Relaxed crystal structures

Tl6SBr4 (P4/mnc), relaxed in r2SCAN+rVV10:
{"group": "P4/mnc", "cell": {"a": 8.625, "c": 9.325}, "sites": [["Tl", "4e", 0, 0, 0.3055], ["Tl", "8h", 0.1152, 0.3218, 0], ["S", "2a", 0, 0, 0], ["Br", "8g", 0.1627, 0.6627, 0.25]]}

Tl6SCl4 (P4/mnc), relaxed in r2SCAN+rVV10:
{"group": "P4/mnc", "cell": {"a": 8.31, "c": 9.164}, "sites": [["Tl", "4e", 0, 0, 0.3071], ["Tl", "8h", 0.1224, 0.328, 0], ["S", "2a", 0, 0, 0], ["Cl", "8g", 0.1635, 0.6635, 0.25]]}

Tl6SeI4 (P4/mnc), relaxed in r2SCAN+rVV10:
{"group": "P4/mnc", "cell": {"a": 9.126, "c": 9.697}, "sites": [["Tl", "4e", 0, 0, 0.3065], ["Tl", "8h", 0.1106, 0.3181, 0], ["Se", "2a", 0, 0, 0], ["I", "8g", 0.1632, 0.6632, 0.25]]}

Tl4CdI6 (P4/mnc), relaxed in r2SCAN+rVV10:
{"group": "P4/mnc", "cell": {"a": 9.102, "c": 9.706}, "sites": [["I", "4e", 0, 0, 0.2933], ["I", "8h", 0.1416, 0.3122, 0], ["Cd", "2a", 0, 0, 0], ["Tl", "8g", 0.1458, 0.6458, 0.25]]}

Na2Tl4SCl4 (P4/mnc), relaxed in r2SCAN+rVV10:
{"group": "P4/mnc", "cell": {"a": 7.612, "c": 10.171}, "sites": [["Na", "4e", 0, 0, 0.2616], ["Tl", "8h", 0.1473, 0.3357, 0], ["S", "2a", 0, 0, 0], ["Cl", "8g", 0.174, 0.674, 0.25]]}

In6SCl4 (P4/mnc), relaxed in r2SCAN+rVV10:
{"group": "P4/mnc", "cell": {"a": 8.1, "c": 9.19}, "sites": [["In", "4e", 0, 0, 0.3115], ["In", "8h", 0.1172, 0.3299, 0], ["S", "2a", 0, 0, 0], ["Cl", "8g", 0.1717, 0.6717, 0.25]]}

CaIn4Cl6 (P4/mnc), relaxed in r2SCAN+rVV10:
{"group": "P4/mnc", "cell": {"a": 8.187, "c": 9.182}, "sites": [["Cl", "4e", 0, 0, 0.2905], ["Cl", "8h", 0.1554, 0.2944, 0], ["Ca", "2a", 0, 0, 0], ["In", "8g", 0.1476, 0.6476, 0.25]]}

K4Tl2SCl4 (P4/mnc), relaxed in r2SCAN+rVV10:
{"group": "P4/mnc", "cell": {"a": 8.464, "c": 8.892}, "sites": [["Tl", "4e", 0, 0, 0.2913], ["K", "8h", 0.1384, 0.3365, 0], ["S", "2a", 0, 0, 0], ["Cl", "8g", 0.1518, 0.6518, 0.25]]}

Tl6SI4 (P4/mnc), relaxed in r2SCAN+rVV10:
{"group": "P4/mnc", "cell": {"a": 9.124, "c": 9.635}, "sites": [["Tl", "4e", 0, 0, 0.2999], ["Tl", "8h", 0.1085, 0.3106, 0], ["S", "2a", 0, 0, 0], ["I", "8g", 0.1623, 0.6623, 0.25]]}

Tl4CaBr6 (P4/mnc), relaxed in r2SCAN+rVV10:
{"group": "P4/mnc", "cell": {"a": 8.599, "c": 9.464}, "sites": [["Br", "4e", 0, 0, 0.2975], ["Br", "8h", 0.1393, 0.3084, 0], ["Ca", "2a", 0, 0, 0], ["Tl", "8g", 0.1487, 0.6487, 0.25]]}
